Relaxed surfaces of GeFe7 (Fm-3m)

Miller indices refer to the conventional cell with roughly a = 7.3 Å. A slab's termination, or an adsorbate's site, needn't be the most stable one. Unless it was free, the lattice is the bulk crystal's, which may come from another functional.

A (111) slab (21 Fe and 3 Ge atoms, net moment 57.7 μB), relaxed in r2SCAN with the first 8 atoms held:
24
Lattice="5.1645 0 0 -2.5823 4.4726 0 0 0 24.682" pbc="T T F"
Fe 1.291 0.745 11.287
Fe 3.873 0.745 11.287
Ge 0 2.982 11.287
Fe 2.582 2.982 11.287
Fe 0 0 13.395
Fe 2.582 0 13.395
Fe -1.291 2.236 13.395
Fe 1.291 2.236 13.395
Ge 0 0 6.869
Fe 2.582 0.01 7.143
Fe 1.3 2.231 7.143
Fe 3.865 2.231 7.143
Fe 0 1.478 9.177
Fe 2.582 1.491 9.191
Fe -1.303 3.734 9.177
Fe 1.303 3.734 9.177
Fe 0 1.501 15.515
Ge 2.582 1.491 15.477
Fe -1.282 3.722 15.515
Fe 1.282 3.722 15.515
Fe 1.265 0.73 17.546
Fe 3.9 0.73 17.546
Fe 2.582 3.012 17.546
Fe 0 2.982 17.765

A (100) slab (21 Fe and 3 Ge atoms, net moment 59.2 μB), relaxed in r2SCAN with the first 8 atoms held:
24
Lattice="5.1645 0 0 0 5.1645 0 0 0 23.2696" pbc="T T F"
Fe 1.291 1.291 10.722
Fe 3.873 1.291 10.722
Fe 1.291 3.873 10.722
Fe 3.873 3.873 10.722
Fe 0 0 12.548
Fe 2.582 0 12.548
Fe 0 2.582 12.548
Ge 2.582 2.582 12.548
Fe 1.307 1.307 7.097
Fe 3.857 1.307 7.097
Fe 1.307 3.857 7.097
Fe 3.857 3.857 7.097
Ge 0 0 8.894
Fe 2.582 0 8.901
Fe 0 2.582 8.901
Fe 2.582 2.582 8.888
Fe 1.29 1.29 14.364
Fe 3.874 1.29 14.364
Fe 1.29 3.874 14.364
Fe 3.874 3.874 14.364
Fe 2.582 0 16.088
Fe 0 2.582 16.088
Ge 0 0 16.314
Fe 2.582 2.582 16.348

A (110) slab (28 Fe and 4 Ge atoms, net moment 78.6 μB), relaxed in r2SCAN with the first 16 atoms held:
32
Lattice="5.1645 0 0 0 7.3037 0 0 0 23.1779" pbc="T T F"
Fe 0 0 9.652
Fe 2.582 0 9.652
Fe 0 3.652 9.652
Ge 2.582 3.652 9.652
Fe 1.291 1.826 10.943
Fe 3.873 1.826 10.943
Fe 1.291 5.478 10.943
Fe 3.873 5.478 10.943
Ge 0 0 12.235
Fe 2.582 0 12.235
Fe 0 3.652 12.235
Fe 2.582 3.652 12.235
Fe 1.291 1.826 13.526
Fe 3.873 1.826 13.526
Fe 1.291 5.478 13.526
Fe 3.873 5.478 13.526
Ge 0 0 7.051
Fe 0 3.652 7.086
Fe 2.582 3.652 7.1
Fe 2.582 0 7.239
Fe 1.281 1.847 8.301
Fe 3.884 1.847 8.301
Fe 1.281 5.457 8.301
Fe 3.884 5.457 8.301
Fe 0 0 14.785
Fe 2.582 0 14.832
Fe 0 3.652 14.872
Ge 2.582 3.652 15.003
Fe 1.275 1.714 15.995
Fe 3.89 1.714 15.995
Fe 1.275 5.59 15.995
Fe 3.89 5.59 15.995

A (331) slab (49 Fe and 7 Ge atoms, net moment 136 μB), relaxed in r2SCAN with the first 24 atoms held:
56
Lattice="5.1645 0 0 2.5823 11.2558 0 0 0 25.0313" pbc="T T F"
Fe 2.582 0.592 10.421
Fe 5.165 0.592 10.421
Fe 3.873 6.22 10.421
Fe 6.456 6.22 10.421
Fe 1.291 2.666 11.259
Fe 3.873 2.666 11.259
Fe 2.582 8.294 11.259
Ge 5.165 8.294 11.259
Fe 2.582 4.739 12.097
Fe 5.165 4.739 12.097
Fe 3.873 10.367 12.097
Fe 6.456 10.367 12.097
Fe 2.582 1.185 12.935
Ge 5.165 1.185 12.935
Fe 3.873 6.813 12.935
Fe 6.456 6.813 12.935
Fe 1.291 3.258 13.772
Fe 3.873 3.258 13.772
Fe 2.582 8.886 13.772
Fe 5.165 8.886 13.772
Ge 2.582 5.332 14.61
Fe 5.165 5.332 14.61
Fe 3.873 10.96 14.61
Fe 6.456 10.96 14.61
Fe 2.214 3.597 7.169
Fe 4.813 3.643 7.164
Fe 3.547 9.186 7.257
Fe 6.096 9.198 7.288
Ge 4.922 0.115 7.711
Fe 3.569 5.701 7.937
Fe 6.134 5.714 7.916
Fe 2.314 0.066 7.957
Fe 1.065 2.088 8.722
Fe 3.658 2.055 8.714
Fe 2.351 7.685 8.724
Fe 4.924 7.694 8.775
Ge 2.485 4.144 9.619
Fe 5.059 4.15 9.58
Fe 3.782 9.795 9.593
Fe 6.385 9.807 9.602
Fe 2.731 1.806 15.404
Fe 5.294 1.777 15.413
Fe 3.947 7.393 15.454
Fe 6.515 7.393 15.458
Fe 1.545 3.816 16.316
Fe 4.143 3.839 16.287
Fe 2.811 9.523 16.292
Ge 5.381 9.537 16.418
Fe 1.637 0.417 17.03
Fe 4.206 0.333 17.091
Fe 2.891 5.825 17.092
Fe 5.461 5.796 17.191
Fe 2.899 2.414 17.83
Fe 4.215 7.856 17.803
Fe 6.832 7.896 17.792
Ge 5.457 2.403 17.958

A (311) slab (35 Fe and 5 Ge atoms, net moment 97.2 μB), relaxed in r2SCAN with the first 16 atoms held:
40
Lattice="5.1645 0 0 -2.5823 8.5644 0 0 0 24.0497" pbc="T T F"
Fe 1.291 2.725 10.373
Fe 3.873 2.725 10.373
Fe 0 7.007 10.373
Fe 2.582 7.007 10.373
Fe 0 0.779 11.474
Ge 2.582 0.779 11.474
Fe -1.291 5.061 11.474
Fe 1.291 5.061 11.474
Fe 0 3.114 12.575
Fe 2.582 3.114 12.575
Fe -1.291 7.396 12.575
Fe 1.291 7.396 12.575
Fe 1.291 1.168 13.676
Fe 3.873 1.168 13.676
Fe 0 5.45 13.676
Ge 2.582 5.45 13.676
Ge 2.582 8.458 7.042
Fe 1.289 4.207 7.229
Fe 3.876 4.207 7.229
Fe 2.582 0.058 7.254
Fe 0 2.225 8.081
Fe 2.582 2.337 8.173
Fe -1.293 6.602 8.181
Fe 1.293 6.602 8.181
Fe 1.283 0.383 9.283
Fe 3.881 0.383 9.283
Ge 0 4.668 9.322
Fe 2.582 4.687 9.275
Fe 0 7.797 14.726
Fe 2.582 7.811 14.712
Fe 1.293 3.516 14.759
Fe 3.871 3.516 14.759
Fe 2.582 1.714 15.875
Fe -1.297 5.898 15.872
Fe 1.297 5.898 15.872
Ge 0 1.618 16.01
Fe -1.231 8.216 16.724
Fe 1.231 8.216 16.724
Fe 0 4.02 16.755
Fe 2.582 4.124 16.965

A (211) slab (49 Fe and 7 Ge atoms, net moment 135.6 μB), relaxed in r2SCAN with the first 20 atoms held:
56
Lattice="5.1645 0 0 0 12.6504 0 0 0 24.576" pbc="T T F"
Fe 0 2.108 10.797
Fe 2.582 2.108 10.797
Fe 0 8.434 10.797
Ge 2.582 8.434 10.797
Fe 1.291 0 11.543
Fe 3.873 0 11.543
Fe 1.291 6.325 11.543
Fe 3.873 6.325 11.543
Ge 0 4.217 12.288
Fe 2.582 4.217 12.288
Fe 0 10.542 12.288
Fe 2.582 10.542 12.288
Fe 1.291 2.108 13.033
Fe 3.873 2.108 13.033
Fe 1.291 8.434 13.033
Fe 3.873 8.434 13.033
Fe 0 0 13.779
Ge 2.582 0 13.779
Fe 0 6.325 13.779
Fe 2.582 6.325 13.779
Fe 1.3 12.414 7.271
Fe 3.865 12.414 7.271
Fe 2.582 10.318 7.734
Ge 2.582 4.082 7.787
Fe 0 10.365 7.913
Fe 0 4.193 8.03
Fe 1.3 2.034 8.577
Fe 3.865 2.034 8.577
Fe 1.285 8.335 8.591
Fe 3.879 8.335 8.591
Fe 2.582 6.202 9.2
Fe 0 6.323 9.309
Fe 2.582 12.589 9.326
Ge 0 12.621 9.384
Fe 1.302 10.508 10.033
Fe 3.862 10.508 10.033
Fe 1.299 4.199 10.069
Fe 3.865 4.199 10.069
Fe 1.295 10.58 14.504
Fe 3.869 10.58 14.504
Fe 1.297 4.266 14.556
Fe 3.867 4.266 14.556
Fe 0 2.202 15.186
Fe 2.582 2.221 15.175
Fe 2.582 8.615 15.294
Ge 0 8.528 15.416
Fe 1.319 6.487 15.889
Fe 3.846 6.487 15.889
Fe 1.291 0.187 16.003
Fe 3.874 0.187 16.003
Fe 0 10.817 16.55
Fe 0 4.52 16.679
Fe 2.582 10.867 16.704
Ge 2.582 4.553 16.948
Fe 1.247 2.414 17.19
Fe 3.918 2.414 17.19
